Relaxed surfaces of CaTh3CN3 (Pm-3m)

Miller indices refer to the conventional cell with roughly a = 5.2 Å. A slab's termination, or an adsorbate's site, needn't be the most stable one. Unless it was free, the lattice is the bulk crystal's, which may come from another functional.

A (100) slab (2 C, 2 Ca, 6 N and 6 Th atoms), relaxed in RPBE with the first 8 atoms held:
16
Lattice="5.2223 0 0 0 5.2223 0 0 0 23.4534" pbc="T T F"
N 0 0 10.421
Th 2.611 0 10.421
Th 0 2.611 10.421
C 2.611 2.611 10.421
Ca 0 0 13.032
N 2.611 0 13.032
N 0 2.611 13.032
Th 2.611 2.611 13.032
Ca 0 0 7.925
Th 2.611 2.611 7.87
N 2.611 0 8.004
N 0 2.611 8.004
N 0 0 15.538
Th 2.611 0 15.513
Th 0 2.611 15.513
C 2.611 2.611 15.494

A (100) slab (2 C, 2 Ca, 6 N and 6 Th atoms), relaxed in RPBE with the first 8 atoms held:
16
Lattice="5.2223 0 0 0 5.2223 0 0 0 23.4534" pbc="T T F"
Th 2.611 2.611 6.62
Ca 0 0 6.675
N 2.611 0 6.754
N 0 2.611 6.754
N 0 0 9.171
Th 2.611 0 9.171
Th 0 2.611 9.171
C 2.611 2.611 9.171
Ca 0 0 11.83
Th 2.611 2.611 11.831
N 2.611 0 12.008
N 0 2.611 12.008
C 2.611 2.611 14.268
N 0 0 14.375
Th 2.611 0 14.363
Th 0 2.611 14.363

A (100) slab with H added as an adsorbate (2 C, 2 Ca, 1 H, 6 N and 6 Th atoms), relaxed in RPBE with the first 8 atoms held:
17
Lattice="5.2223 0 0 0 5.2223 0 0 0 23.4534" pbc="T T F"
Th 2.611 2.611 6.62
Ca 0 0 6.675
N 2.611 0 6.754
N 0 2.611 6.754
N 0 0 9.171
Th 2.611 0 9.171
Th 0 2.611 9.171
C 2.611 2.611 9.171
Ca 0 0 11.755
Th 2.611 2.612 11.8
N 2.611 0 11.906
N 0 2.612 11.906
Th 2.611 0.001 14.24
Th 5.222 2.611 14.24
N 5.219 0.004 14.294
C 2.611 2.612 14.353
H 2.63 2.603 15.493

A (100) slab with H added as an adsorbate (2 C, 2 Ca, 1 H, 6 N and 6 Th atoms), relaxed in RPBE with the first 8 atoms held:
17
Lattice="5.2223 0 0 0 5.2223 0 0 0 23.4534" pbc="T T F"
Th 2.611 2.611 6.62
Ca 0 0 6.675
N 2.611 0 6.754
N 0 2.611 6.754
N 0 0 9.171
Th 2.611 0 9.171
Th 0 2.611 9.171
C 2.611 2.611 9.171
Th 2.634 2.588 11.841
N 2.642 0.063 11.934
N 5.159 2.581 11.934
Ca 0.016 5.207 11.867
C 2.472 2.751 14.197
N 0.217 5.006 14.312
Th 2.575 0.027 14.452
Th 5.195 2.647 14.452
H 3.894 1.328 15.963
